Relaxed structures from a DFT study of La on Mo's site at the top of the slip by 1/2[1-11] on (110) in Mo (Im-3m)

They can include metastable forms and reference structures, such as a clean host or a free molecule. Learned potentials proposed many of the starting structures, and made any amorphous part.

A guest at one site (LaMo119), relaxed in r2SCAN with the slip held:
120
Lattice="7.2765 -5.1453 0 1.8191 10.2905 0 0.4548 -1.2863 22.4573" pbc="T T T"
Mo 5.458 -3.86 1.019
Mo 1.819 -1.285 1.018
Mo 4.548 -1.287 1.019
Mo 7.278 -1.287 1.017
Mo 0.909 1.286 1.019
Mo 3.64 1.287 1.018
Mo 6.367 1.285 1.023
Mo 2.728 3.859 1.017
Mo 5.457 3.86 1.014
Mo 8.184 3.858 1.017
Mo 1.82 6.432 1.014
Mo 4.547 6.431 1.022
Mo 7.278 -5.144 3.242
Mo 3.638 -2.571 3.236
Mo 6.367 -2.574 3.236
Mo 2.727 0 3.236
Mo 5.458 0 3.236
Mo 8.189 -0.003 3.243
Mo 1.819 2.572 3.24
Mo 4.543 2.575 3.24
Mo 7.276 2.572 3.232
Mo 3.64 5.146 3.233
Mo 6.371 5.143 3.242
Mo 2.724 7.719 3.243
Mo 5.456 -3.857 5.455
Mo 1.826 -1.29 5.455
Mo 4.548 -1.287 5.457
Mo 7.271 -1.283 5.455
Mo 0.91 1.287 5.463
Mo 3.64 1.285 5.454
Mo 6.365 1.292 5.454
Mo 2.72 3.851 5.472
Mo 5.457 3.858 5.463
Mo 8.193 3.868 5.473
Mo 1.82 6.432 5.455
Mo 4.549 6.425 5.455
Mo 7.273 -5.176 7.664
Mo 3.655 -2.58 7.655
Mo 6.357 -2.563 7.667
Mo 2.74 -0.008 7.664
Mo 5.442 0.007 7.656
Mo 8.176 0.012 7.672
Mo 1.823 2.602 7.664
Mo 4.539 2.582 7.675
Mo 7.272 2.558 7.666
Mo 6.376 5.138 7.676
Mo 3.639 5.16 7.666
Mo 2.739 7.706 7.673
Mo 1.844 -1.461 9.884
Mo 4.549 -1.288 9.895
Mo 7.253 -1.116 9.885
Mo 3.721 1.29 9.947
Mo 6.329 1.299 9.887
Mo 8.127 3.744 9.906
Mo 5.456 3.861 9.894
Mo 2.783 3.975 9.905
Mo 1.816 6.434 9.932
Mo 4.583 6.422 9.889
Mo 5.38 -3.858 9.95
La 0.914 1.278 10.145
Mo 3.165 -1.265 12.338
Mo 5.923 -1.3 12.341
Mo 7.726 1.28 12.348
Mo 4.095 3.854 12.345
Mo 6.823 3.859 12.347
Mo 3.195 6.43 12.349
Mo 5.019 1.286 12.37
Mo 1.378 3.882 12.377
Mo 5.9 6.427 12.371
Mo 2.256 8.982 12.38
Mo 6.768 -3.885 12.542
Mo 2.325 1.321 12.544
Mo 4.982 -2.554 14.603
Mo 7.716 -2.553 14.633
Mo 1.379 -0.019 14.632
Mo 4.112 -0.017 14.604
Mo 6.821 -0.002 14.587
Mo 3.183 2.574 14.601
Mo 5.917 2.576 14.586
Mo 8.644 2.574 14.58
Mo 2.273 5.142 14.58
Mo 4.998 5.142 14.587
Mo 7.732 5.143 14.6
Mo 4.093 7.719 14.585
Mo 6.814 -3.858 16.819
Mo 3.184 -1.289 16.822
Mo 5.909 -1.282 16.821
Mo 2.279 1.287 16.817
Mo 5 1.286 16.808
Mo 7.731 1.285 16.805
Mo 1.369 3.861 16.815
Mo 4.098 3.865 16.815
Mo 6.82 3.851 16.816
Mo 3.184 6.432 16.806
Mo 5.915 6.432 16.808
Mo 2.27 9.002 16.813
Mo 5.001 -2.574 19.038
Mo 7.733 -2.571 19.037
Mo 1.363 -0.002 19.038
Mo 4.094 0.001 19.036
Mo 6.822 0.003 19.033
Mo 3.184 2.573 19.038
Mo 5.915 2.574 19.032
Mo 8.643 2.571 19.035
Mo 2.272 5.148 19.033
Mo 4.999 5.144 19.033
Mo 7.73 5.146 19.037
Mo 4.094 7.715 19.032
Mo 6.821 -3.859 21.256
Mo 3.182 -1.288 21.257
Mo 5.913 -1.285 21.255
Mo 2.275 1.287 21.255
Mo 5.004 1.285 21.258
Mo 7.732 1.289 21.252
Mo 1.363 3.859 21.255
Mo 4.094 3.858 21.25
Mo 6.82 3.858 21.252
Mo 3.184 6.43 21.255
Mo 5.912 6.432 21.256
Mo 2.275 9.005 21.253

A guest at one site (LaMo119), relaxed in r2SCAN with the slip held:
120
Lattice="7.2765 -5.1453 0 1.8191 10.2905 0 0.4548 -1.2863 22.4573" pbc="T T T"
Mo 5.457 -3.86 1.01
Mo 1.819 -1.286 1.011
Mo 4.548 -1.287 1.012
Mo 7.281 -1.289 1.018
Mo 0.91 1.286 1.014
Mo 3.636 1.289 1.017
Mo 6.366 1.285 1.009
Mo 2.729 3.86 1.009
Mo 5.461 3.855 1.017
Mo 8.187 3.859 1.015
Mo 1.814 6.434 1.017
Mo 4.547 6.433 1.013
Mo 7.276 -5.146 3.232
Mo 3.638 -2.572 3.227
Mo 6.365 -2.568 3.23
Mo 2.735 0 3.227
Mo 5.461 0.004 3.234
Mo 8.187 0 3.241
Mo 4.548 2.573 3.241
Mo 3.635 5.141 3.235
Mo 6.36 5.145 3.227
Mo 2.731 7.713 3.231
Mo 1.816 2.567 3.251
Mo 7.279 2.578 3.251
Mo 5.42 -3.829 5.428
Mo 1.856 -1.315 5.429
Mo 0.925 1.309 5.437
Mo 8.17 3.837 5.437
Mo 4.549 -1.283 5.457
Mo 7.275 -1.277 5.465
Mo 3.647 1.285 5.466
Mo 6.357 1.274 5.458
Mo 2.738 3.871 5.458
Mo 5.449 3.859 5.466
Mo 1.821 6.422 5.466
Mo 4.546 6.428 5.457
Mo 3.638 -2.572 7.718
Mo 6.347 -2.517 7.702
Mo 2.776 -0.002 7.7
Mo 5.443 -0.017 7.694
Mo 8.186 0 7.693
Mo 7.226 2.5 7.691
Mo 1.87 2.644 7.693
Mo 4.547 2.573 7.69
Mo 6.32 5.147 7.698
Mo 3.653 5.162 7.695
Mo 2.749 7.662 7.702
La 7.276 -5.145 7.764
Mo 4.574 -1.287 9.946
Mo 7.281 -1.29 9.921
Mo 3.653 1.29 9.92
Mo 6.357 1.287 9.926
Mo 2.737 3.864 9.926
Mo 5.441 3.851 9.919
Mo 1.811 6.436 9.924
Mo 4.524 6.431 9.948
Mo 5.391 -3.826 10.038
Mo 1.885 -1.325 10.038
Mo 0.94 1.304 9.997
Mo 8.16 3.845 9.994
Mo 5.001 1.283 12.348
Mo 1.359 3.863 12.347
Mo 4.098 3.863 12.349
Mo 6.824 -3.862 12.412
Mo 3.173 -1.279 12.399
Mo 5.9 -1.28 12.36
Mo 2.269 1.289 12.363
Mo 7.738 1.278 12.351
Mo 6.826 3.856 12.361
Mo 3.195 6.426 12.36
Mo 5.923 6.428 12.403
Mo 2.268 9.006 12.415
Mo 5.003 -2.571 14.601
Mo 7.73 -2.571 14.585
Mo 1.367 -0.002 14.597
Mo 4.094 0 14.585
Mo 6.821 0.001 14.577
Mo 3.184 2.574 14.575
Mo 5.912 2.573 14.576
Mo 8.642 2.572 14.583
Mo 2.275 5.143 14.579
Mo 5.002 5.145 14.583
Mo 7.729 5.147 14.598
Mo 4.093 7.717 14.601
Mo 6.822 -3.859 16.807
Mo 3.185 -1.285 16.807
Mo 5.912 -1.283 16.804
Mo 2.275 1.289 16.803
Mo 5.003 1.288 16.8
Mo 7.731 1.284 16.8
Mo 1.365 3.86 16.799
Mo 4.092 3.857 16.801
Mo 6.82 3.855 16.801
Mo 3.184 6.429 16.801
Mo 5.911 6.431 16.809
Mo 2.273 9.004 16.808
Mo 5.004 -2.572 19.028
Mo 7.732 -2.571 19.028
Mo 1.365 0 19.028
Mo 4.094 0.001 19.028
Mo 6.822 0.001 19.023
Mo 3.183 2.573 19.023
Mo 5.912 2.573 19.025
Mo 8.641 2.572 19.026
Mo 2.274 5.144 19.026
Mo 5.002 5.143 19.026
Mo 7.73 5.145 19.03
Mo 4.092 7.717 19.029
Mo 6.823 -3.858 21.247
Mo 3.183 -1.286 21.248
Mo 2.275 1.286 21.248
Mo 5.003 1.286 21.243
Mo 7.731 1.286 21.246
Mo 1.364 3.859 21.242
Mo 4.093 3.859 21.25
Mo 6.822 3.859 21.247
Mo 3.182 6.431 21.247
Mo 5.912 6.432 21.25
Mo 2.273 9.005 21.249
Mo 5.913 -1.286 21.25

A guest at one site (LaMo119), relaxed in r2SCAN with the slip held:
120
Lattice="7.2765 -5.1453 0 1.8191 10.2905 0 0.4548 -1.2863 22.4573" pbc="T T T"
Mo 5.448 -3.858 0.997
Mo 1.822 -1.293 0.999
Mo 4.547 -1.286 0.993
Mo 7.273 -1.28 1
Mo 0.91 1.286 1.002
Mo 3.647 1.286 0.996
Mo 6.372 1.291 1.008
Mo 2.724 3.852 1.024
Mo 5.458 3.859 1.015
Mo 8.191 3.865 1.025
Mo 1.819 6.432 1.015
Mo 4.544 6.426 1.009
Mo 7.256 -5.17 3.197
Mo 3.634 -2.578 3.228
Mo 6.325 -2.544 3.189
Mo 2.77 -0.03 3.189
Mo 5.462 0.005 3.228
Mo 8.185 0.009 3.243
Mo 1.84 2.598 3.198
Mo 4.557 2.574 3.241
Mo 7.268 2.561 3.236
Mo 6.357 5.144 3.241
Mo 3.646 5.157 3.235
Mo 2.73 7.709 3.243
Mo 5.398 -3.855 5.48
Mo 1.84 -1.334 5.483
Mo 4.548 -1.287 5.487
Mo 7.255 -1.238 5.485
La 0.909 1.287 5.499
Mo 3.697 1.281 5.478
Mo 6.352 1.265 5.48
Mo 8.135 3.79 5.483
Mo 2.781 3.928 5.483
Mo 5.457 3.859 5.48
Mo 1.819 6.431 5.48
Mo 4.563 6.453 5.48
Mo 3.629 -2.574 7.732
Mo 5.467 0.003 7.731
Mo 8.182 0.01 7.714
Mo 4.565 2.569 7.714
Mo 7.27 2.561 7.718
Mo 6.35 5.149 7.715
Mo 3.645 5.157 7.718
Mo 2.734 7.706 7.713
Mo 7.247 -5.167 7.77
Mo 6.326 -2.541 7.788
Mo 2.77 -0.031 7.787
Mo 1.848 2.593 7.77
Mo 6.379 1.288 9.945
Mo 2.725 3.851 9.905
Mo 5.457 3.861 9.923
Mo 8.191 3.864 9.905
Mo 1.819 6.432 9.931
Mo 4.533 6.429 9.945
Mo 5.433 -3.856 9.968
Mo 1.812 -1.282 9.957
Mo 4.549 -1.288 9.973
Mo 7.284 -1.287 9.955
Mo 0.91 1.286 9.97
Mo 3.664 1.283 9.964
Mo 4.094 3.852 12.35
Mo 6.822 3.865 12.349
Mo 6.823 -3.856 12.382
Mo 3.185 -1.286 12.381
Mo 5.909 -1.287 12.378
Mo 2.271 1.285 12.375
Mo 5.002 1.288 12.374
Mo 7.729 1.288 12.364
Mo 1.367 3.867 12.352
Mo 3.186 6.429 12.365
Mo 5.913 6.428 12.373
Mo 2.272 8.999 12.351
Mo 5.002 -2.572 14.587
Mo 7.733 -2.572 14.581
Mo 1.363 -0.001 14.584
Mo 4.093 0.001 14.584
Mo 6.826 -0.002 14.582
Mo 3.182 2.575 14.578
Mo 5.912 2.573 14.578
Mo 8.638 2.574 14.575
Mo 2.276 5.145 14.575
Mo 5.004 5.144 14.577
Mo 7.732 5.143 14.578
Mo 4.091 7.72 14.579
Mo 6.822 -3.859 16.797
Mo 3.183 -1.286 16.798
Mo 5.913 -1.286 16.795
Mo 2.273 1.287 16.797
Mo 5.004 1.288 16.796
Mo 7.732 1.287 16.794
Mo 1.365 3.859 16.797
Mo 4.092 3.859 16.794
Mo 6.821 3.858 16.796
Mo 3.183 6.431 16.795
Mo 5.911 6.429 16.795
Mo 2.274 9.004 16.795
Mo 5.003 -2.573 19.021
Mo 7.733 -2.571 19.019
Mo 1.364 0 19.02
Mo 4.093 0 19.019
Mo 6.822 0.001 19.022
Mo 3.185 2.573 19.02
Mo 5.912 2.573 19.016
Mo 8.64 2.572 19.019
Mo 2.274 5.146 19.016
Mo 5.001 5.145 19.021
Mo 7.731 5.144 19.019
Mo 4.091 7.717 19.019
Mo 6.823 -3.86 21.238
Mo 3.182 -1.285 21.237
Mo 5.913 -1.287 21.239
Mo 2.273 1.286 21.242
Mo 5 1.289 21.245
Mo 7.729 1.285 21.236
Mo 1.369 3.858 21.245
Mo 4.094 3.861 21.236
Mo 6.824 3.856 21.244
Mo 3.18 6.433 21.245
Mo 5.912 6.433 21.239
Mo 2.274 9.005 21.242

A guest at one site (LaMo119), relaxed in r2SCAN with the slip held:
120
Lattice="7.2765 -5.1453 0 1.8191 10.2905 0 0.4548 -1.2863 22.4573" pbc="T T T"
Mo 5.414 -3.828 0.958
Mo 1.863 -1.317 0.957
Mo 4.551 -1.28 1.001
Mo 7.274 -1.276 1.014
Mo 0.928 1.313 0.971
Mo 3.646 1.288 1.013
Mo 6.359 1.275 1.008
Mo 8.168 3.833 0.971
Mo 2.737 3.87 1.009
Mo 5.449 3.857 1.013
Mo 1.821 6.423 1.014
Mo 4.544 6.426 1.002
La 7.276 -5.146 3.254
Mo 3.638 -2.572 3.254
Mo 6.348 -2.523 3.254
Mo 2.779 -0.003 3.252
Mo 5.441 -0.021 3.253
Mo 8.186 0 3.255
Mo 7.224 2.499 3.254
Mo 1.871 2.645 3.255
Mo 4.548 2.573 3.253
Mo 6.317 5.149 3.251
Mo 3.655 5.166 3.254
Mo 2.749 7.668 3.253
Mo 4.552 -1.282 5.507
Mo 7.273 -1.276 5.495
Mo 0.93 1.314 5.538
Mo 3.648 1.288 5.496
Mo 6.359 1.274 5.5
Mo 8.166 3.832 5.536
Mo 2.737 3.871 5.499
Mo 5.448 3.857 5.495
Mo 1.822 6.421 5.494
Mo 4.544 6.426 5.506
Mo 5.415 -3.828 5.554
Mo 1.861 -1.316 5.553
Mo 7.276 -5.145 7.733
Mo 3.639 -2.573 7.742
Mo 6.366 -2.565 7.733
Mo 2.738 0 7.732
Mo 5.46 0.007 7.724
Mo 8.187 0 7.713
Mo 1.815 2.568 7.706
Mo 4.548 2.573 7.714
Mo 7.282 2.577 7.705
Mo 3.634 5.14 7.724
Mo 6.357 5.146 7.732
Mo 2.729 7.71 7.733
Mo 5.458 -3.857 9.945
Mo 1.818 -1.286 9.944
Mo 4.551 -1.289 9.939
Mo 7.281 -1.286 9.931
Mo 0.913 1.289 9.937
Mo 3.633 1.294 9.934
Mo 6.364 1.284 9.946
Mo 2.733 3.86 9.947
Mo 5.465 3.851 9.93
Mo 8.183 3.857 9.937
Mo 1.813 6.432 9.933
Mo 4.542 6.432 9.94
Mo 6.824 -3.863 12.361
Mo 3.184 -1.289 12.361
Mo 5.917 -1.283 12.359
Mo 2.278 1.283 12.361
Mo 5.005 1.285 12.363
Mo 7.731 1.29 12.365
Mo 1.362 3.856 12.362
Mo 4.09 3.863 12.361
Mo 6.817 3.861 12.357
Mo 3.181 6.429 12.358
Mo 5.913 6.434 12.363
Mo 2.272 9.006 12.361
Mo 5.004 -2.572 14.572
Mo 7.733 -2.573 14.575
Mo 1.366 -0.001 14.574
Mo 4.094 -0.002 14.575
Mo 6.823 -0.001 14.574
Mo 3.183 2.572 14.575
Mo 5.91 2.574 14.576
Mo 8.639 2.574 14.573
Mo 2.274 5.145 14.576
Mo 5.002 5.145 14.572
Mo 7.731 5.147 14.575
Mo 4.092 7.717 14.574
Mo 6.823 -3.859 16.788
Mo 3.184 -1.286 16.788
Mo 5.914 -1.286 16.793
Mo 2.275 1.286 16.79
Mo 5.003 1.286 16.788
Mo 7.73 1.287 16.79
Mo 1.364 3.858 16.788
Mo 4.092 3.859 16.793
Mo 6.821 3.859 16.788
Mo 3.182 6.431 16.789
Mo 5.912 6.432 16.789
Mo 2.273 9.005 16.789
Mo 5.003 -2.572 19.012
Mo 7.736 -2.574 19.019
Mo 1.365 0 19.014
Mo 4.091 0.004 19.017
Mo 6.821 -0.001 19.01
Mo 3.184 2.573 19.011
Mo 5.914 2.569 19.018
Mo 8.641 2.573 19.014
Mo 2.269 5.147 19.018
Mo 5.003 5.145 19.012
Mo 7.732 5.146 19.009
Mo 4.092 7.718 19.01
Mo 6.819 -3.852 21.226
Mo 3.191 -1.286 21.226
Mo 5.916 -1.281 21.236
Mo 5.003 1.286 21.245
Mo 1.365 3.859 21.246
Mo 4.089 3.854 21.236
Mo 6.814 3.859 21.226
Mo 3.186 6.424 21.227
Mo 5.912 6.431 21.22
Mo 2.274 9.004 21.228
Mo 2.27 1.281 21.253
Mo 7.735 1.292 21.253

A guest at one site (LaMo119), relaxed in r2SCAN with the slip held:
120
Lattice="7.2765 -5.1453 0 1.8191 10.2905 0 0.4548 -1.2863 22.4573" pbc="T T T"
Mo 5.409 -3.857 1.027
Mo 1.839 -1.337 1.025
Mo 4.548 -1.287 1.025
Mo 7.256 -1.235 1.026
La 0.91 1.288 1.029
Mo 3.686 1.283 1.026
Mo 6.35 1.266 1.026
Mo 8.135 3.787 1.025
Mo 2.781 3.933 1.025
Mo 5.458 3.858 1.025
Mo 1.819 6.432 1.025
Mo 4.564 6.452 1.026
Mo 7.257 -5.174 3.308
Mo 3.635 -2.579 3.277
Mo 6.322 -2.542 3.321
Mo 2.773 -0.031 3.321
Mo 5.461 0.007 3.276
Mo 8.183 0.01 3.264
Mo 1.84 2.6 3.308
Mo 4.557 2.575 3.266
Mo 7.268 2.563 3.269
Mo 6.359 5.144 3.265
Mo 3.646 5.156 3.27
Mo 2.731 7.707 3.265
Mo 5.45 -3.859 5.512
Mo 1.822 -1.294 5.51
Mo 4.548 -1.287 5.516
Mo 7.274 -1.278 5.509
Mo 0.91 1.287 5.508
Mo 3.646 1.286 5.511
Mo 6.371 1.292 5.501
Mo 2.723 3.854 5.485
Mo 5.457 3.858 5.493
Mo 8.192 3.864 5.485
Mo 1.819 6.432 5.492
Mo 4.544 6.425 5.501
Mo 7.277 -5.145 7.718
Mo 3.638 -2.573 7.719
Mo 6.368 -2.573 7.722
Mo 2.727 0.001 7.723
Mo 5.457 0 7.718
Mo 8.19 -0.002 7.714
Mo 1.819 2.572 7.718
Mo 4.544 2.578 7.715
Mo 7.276 2.572 7.722
Mo 3.64 5.147 7.723
Mo 6.37 5.14 7.714
Mo 2.725 7.719 7.714
Mo 5.458 -3.859 9.931
Mo 1.818 -1.287 9.933
Mo 4.547 -1.286 9.93
Mo 7.278 -1.283 9.931
Mo 0.909 1.285 9.932
Mo 3.638 1.289 9.933
Mo 6.366 1.288 9.927
Mo 2.728 3.859 9.935
Mo 5.459 3.859 9.939
Mo 8.185 3.857 9.933
Mo 1.82 6.433 9.938
Mo 4.548 6.425 9.926
Mo 6.821 -3.86 12.353
Mo 3.184 -1.286 12.355
Mo 5.912 -1.288 12.351
Mo 2.275 1.287 12.354
Mo 5.005 1.287 12.354
Mo 7.731 1.285 12.354
Mo 1.362 3.856 12.356
Mo 4.092 3.861 12.356
Mo 6.822 3.86 12.359
Mo 3.184 6.434 12.356
Mo 5.91 6.43 12.351
Mo 2.276 9.005 12.354
Mo 5.004 -2.573 14.567
Mo 7.732 -2.571 14.567
Mo 1.364 0 14.568
Mo 4.094 0.001 14.566
Mo 6.822 0 14.569
Mo 3.184 2.574 14.568
Mo 5.911 2.572 14.566
Mo 8.641 2.572 14.567
Mo 2.274 5.146 14.566
Mo 5.001 5.145 14.571
Mo 7.731 5.144 14.566
Mo 4.092 7.717 14.567
Mo 6.822 -3.859 16.78
Mo 3.183 -1.286 16.78
Mo 5.912 -1.286 16.783
Mo 2.273 1.285 16.783
Mo 5 1.29 16.786
Mo 7.73 1.285 16.78
Mo 1.368 3.857 16.788
Mo 4.094 3.861 16.781
Mo 6.825 3.855 16.787
Mo 3.179 6.433 16.788
Mo 5.913 6.432 16.782
Mo 2.274 9.005 16.784
Mo 5.002 -2.573 18.993
Mo 7.728 -2.566 19
Mo 1.365 0 19.001
Mo 4.101 0.001 18.998
Mo 6.826 0.005 19.01
Mo 3.179 2.567 19.024
Mo 5.912 2.572 19.017
Mo 8.646 2.578 19.025
Mo 2.273 5.146 19.018
Mo 4.999 5.14 19.009
Mo 7.723 5.145 18.999
Mo 4.097 7.71 18.999
Mo 6.779 -3.828 21.186
Mo 3.227 -1.317 21.185
Mo 5.915 -1.279 21.231
Mo 2.293 1.314 21.199
Mo 5.011 1.289 21.241
Mo 7.723 1.275 21.237
Mo 1.363 3.869 21.242
Mo 4.102 3.87 21.236
Mo 6.814 3.857 21.241
Mo 3.186 6.421 21.242
Mo 5.909 6.425 21.231
Mo 2.254 8.976 21.198
